Relaxed structures: In0.3125Ga0.6875As/AlAs0.75Sb0.25 on In0.25Al0.75As(001)

Each layer is strained to the substrate's lattice, and an alloy is one quasirandom cell.

A superlattice of the two layers (Al24As42Ga15In9Sb6), relaxed in r2SCAN:
96
Lattice="8.1614 0 0 0 8.1614 0 0 0 34.8376" pbc="T T T"
In 0.021 4.088 0.674
In 0.063 8.152 0.716
In 4.026 0.077 0.821
Ga 4.054 4.017 0.779
As 6.052 4.139 2.179
As 2.102 4.053 2.29
As 6.154 8.082 2.271
As 2.013 0.02 2.436
In 6.138 2.054 3.733
Ga 2.053 6.088 3.72
Ga 6.109 6.094 3.658
Ga 2.033 2.068 3.778
As 4.108 6.11 5.092
As 8.135 6.096 5.081
As 4.005 2.041 5.219
As 0.085 2.052 5.247
Ga 4.089 4.113 6.531
Ga 8.156 4.121 6.55
Ga 4.086 8.121 6.527
Ga 8.158 8.111 6.545
As 6.116 4.083 7.938
As 2.047 4.184 7.877
As 2.058 8.053 7.899
As 6.102 8.158 7.959
Ga 2.061 6.104 9.35
Ga 6.104 6.103 9.348
In 2.062 2.052 9.365
Ga 6.1 2.06 9.36
As 0.011 6.114 10.678
As 8.06 2.041 10.798
As 4.073 6.03 10.763
As 4.181 2.141 10.885
In 0.008 4.12 12.341
Ga 4.085 4.129 12.327
In 4.097 8.124 12.312
In 8.154 8.116 12.326
As 6.026 4.208 13.813
As 2.145 4.088 13.861
As 6.118 8.043 13.912
As 2.053 8.16 13.905
Ga 2.081 2.034 15.265
In 6.091 2.071 15.294
Ga 2.065 6.131 15.28
Ga 6.1 6.099 15.353
As 0.115 2.039 16.711
As 0.027 6.119 16.695
As 4.056 6.137 16.747
As 3.975 2.024 16.81
Al 0.022 0.012 18.104
Al 0.112 4.069 18.054
Al 3.965 4.095 18.113
Al 4.065 8.148 18.189
As 2.011 0.003 19.547
As 6.155 0.028 19.547
As 2.013 4.072 19.572
Sb 6.144 4.061 19.564
Al 1.949 6.127 20.907
Al 2.027 2.027 20.967
Al 6.245 6.229 21.019
Al 6.131 1.943 21.106
As 0.053 2.022 22.443
As 4.026 2.018 22.427
Sb 4.052 6.132 22.442
As 0.063 6.137 22.458
Al 0.099 4.073 23.838
Al 0.116 0.005 23.857
Al 3.958 0.099 23.938
Al 3.975 3.972 23.918
As 2.014 0.015 25.39
Sb 6.138 0.015 25.381
As 2.015 4.065 25.389
Sb 6.139 4.065 25.387
Al 2.019 2.023 26.797
Al 2.034 6.139 26.78
Al 6.136 2.036 27.007
Al 6.12 6.124 26.986
As 0.062 2.013 28.283
As 4.016 2.022 28.264
As 4.014 6.145 28.269
As 0.059 6.15 28.286
Al 0.115 4.066 29.607
Al 3.955 4.081 29.615
Al 0.03 0.021 29.725
Al 4.046 0.007 29.701
As 2.049 0.032 31.139
As 6.109 0.035 31.094
As 2.028 4.054 31.109
Sb 6.122 4.07 31.076
Al 1.969 6.114 32.444
Al 6.197 6.225 32.545
Al 6.093 1.966 32.637
Al 2.058 2.054 32.572
As 0.015 2.019 33.929
As 0.04 6.143 33.906
As 4.057 2.116 34.044
Sb 4.043 6.061 34.02
